Relaxed point defects in CoGe (C2/m)

Each is one defect in a periodic cell, named by the atoms that it adds and removes. Nearby atoms may have rearranged, and its site needn't be the most stable one. Unless it was free, the lattice is the bulk crystal's, which may come from another functional.

One interstitial H atom (Co20Ge20H), relaxed in r2SCAN with the lattice free:
41
Lattice="-5.8208 -5.5615 -0.0331 6.5992 -1.8544 -4.7982 -1.5585 -3.7045 9.6569" pbc="T T T"
Co 0.81 -7.38 -4.825
Ge 1.39 -5.532 -3.478
Co 2.828 -3.683 -3.249
Co 0.421 -7.387 -2.412
Co 0.446 -3.684 -2.385
Co 3.832 -1.834 -1.552
Ge -0.563 -5.539 -1.354
Ge 5.275 -3.683 -1.316
Ge -3.502 -5.526 -0.905
Ge 2.327 -3.688 -0.863
Co 0.024 -7.388 0.003
Co 0.036 -3.698 0.01
Ge -2.257 -7.39 0.873
Ge 3.587 -5.529 0.927
Ge -2.248 -3.691 0.886
Ge 0.59 -1.832 1.327
Ge 0.605 -5.545 1.362
Co -3.775 -5.54 1.529
Co 2.046 -7.395 1.573
Co 2.049 -3.689 1.564
Co -0.384 -7.393 2.421
Co -0.358 -3.689 2.42
Co -2.802 -7.391 3.279
Co 3.062 -5.544 3.292
Co -2.76 -3.676 3.251
Ge -1.338 -9.238 3.489
Ge -1.344 -5.537 3.484
H -4.225 -7.387 3.705
Ge -4.312 -5.422 3.925
Ge 1.524 -7.396 3.954
Ge 1.512 -3.792 3.957
Co -0.76 -7.377 4.843
Co -0.748 -3.69 4.838
Ge 2.802 -5.542 5.747
Ge -2.996 -7.377 5.788
Ge -5.987 -7.386 6.148
Ge -0.156 -5.53 6.207
Co -4.539 -9.229 6.374
Co -1.129 -3.672 7.257
Co -3.534 -7.375 8.121
Ge -2.092 -5.532 8.323
